Relaxed surfaces of SrCaO4 (C2)

Miller indices refer to the conventional cell with roughly a = 7.0 Å, b = 3.7 Å, c = 7.2 Å, beta = 118.7°. A slab's termination, or an adsorbate's site, needn't be the most stable one. Unless it was free, the lattice is the bulk crystal's, which may come from another functional.

A (10-1) slab (5 Ca, 20 O and 5 Sr atoms), relaxed in r2SCAN+rVV10:
30
Lattice="3.7006 0 0 0 7.2483 0 0 0 28.8521" pbc="T T F"
O 1.845 1.633 7.729
O 2.56 5.04 7.704
Sr 3.691 7.246 8.283
Ca 0.743 3.601 8.41
O 1.888 5.615 8.915
O 2.552 2.14 8.954
O 0.734 3.333 10.779
O 0.005 7.145 10.787
Ca 2.575 1.894 11.369
Sr 1.853 5.538 11.378
O 0.001 3.914 11.937
O 0.716 0.465 11.972
O 2.57 1.622 13.803
O 1.853 5.441 13.871
Ca 0.716 0.191 14.426
Sr 3.697 3.816 14.426
O 1.853 2.191 14.981
O 2.57 6.009 15.049
O 0.001 3.718 16.915
O 0.716 7.167 16.88
Sr 1.853 2.093 17.474
Ca 2.575 5.737 17.484
O 0.005 0.487 18.066
O 0.734 4.298 18.073
O 1.888 2.017 19.937
O 2.552 5.491 19.898
Ca 0.743 4.031 20.442
Sr 3.691 0.385 20.57
O 2.56 2.591 21.148
O 1.845 5.998 21.123

A (10-1) slab (7 Ca, 28 O and 7 Sr atoms), relaxed in r2SCAN+rVV10 with the first 14 atoms held:
42
Lattice="3.7006 0 0 0 7.2483 0 0 0 34.9598" pbc="T T F"
Ca 0.723 0.191 14.426
Sr 3.7 3.816 14.426
O 1.853 2.195 14.99
O 2.574 6.007 15.044
O 0.003 3.72 16.916
O 0.724 7.156 16.862
Sr 1.85 2.099 17.48
Ca 2.573 5.723 17.48
O 0.003 0.478 18.043
O 0.724 4.291 18.098
O 2.574 5.44 19.915
O 1.853 2.004 19.97
Sr 3.7 0.383 20.534
Ca 0.723 4.007 20.534
O 1.844 1.631 7.728
O 2.558 5.039 7.702
Sr 3.69 7.244 8.282
Ca 0.743 3.598 8.408
O 1.887 5.612 8.914
O 2.552 2.138 8.953
O 0.734 3.332 10.777
O 0.006 7.145 10.786
Ca 2.576 1.894 11.368
Sr 1.853 5.537 11.376
O 0.001 3.912 11.937
O 0.716 0.464 11.972
O 2.569 1.626 13.81
O 1.855 5.439 13.867
O 2.569 2.573 21.15
O 1.855 6.008 21.093
O 0.001 0.287 23.023
O 0.716 3.734 22.988
Ca 2.576 2.305 23.592
Sr 1.853 5.91 23.583
O 0.734 0.867 24.183
O 0.006 4.302 24.174
O 2.552 2.061 26.007
O 1.887 5.835 26.046
Ca 0.743 0.6 26.551
Sr 3.69 4.203 26.678
O 1.844 2.568 27.232
O 2.558 6.408 27.258
